Relaxed surfaces of TaGeSi (P4/nmm)

Miller indices refer to the conventional cell with roughly a = 3.5 Å, c = 7.9 Å. A slab's termination, or an adsorbate's site, needn't be the most stable one. Unless it was free, the lattice is the bulk crystal's, which may come from another functional.

A (001) slab (4 Ge, 4 Si and 4 Ta atoms), relaxed in r2SCAN:
12
Lattice="3.4516 0 0 0 3.4516 0 0 0 29.5585" pbc="T T F"
Ge 2.589 2.589 7.825
Ta 0.863 0.863 8.744
Si 2.589 0.863 10.777
Si 0.863 2.589 10.777
Ta 2.589 2.589 12.742
Ge 0.863 0.863 14.006
Ge 2.589 2.589 15.553
Ta 0.863 0.863 16.816
Si 2.589 0.863 18.782
Si 0.863 2.589 18.782
Ta 2.589 2.589 20.815
Ge 0.863 0.863 21.734
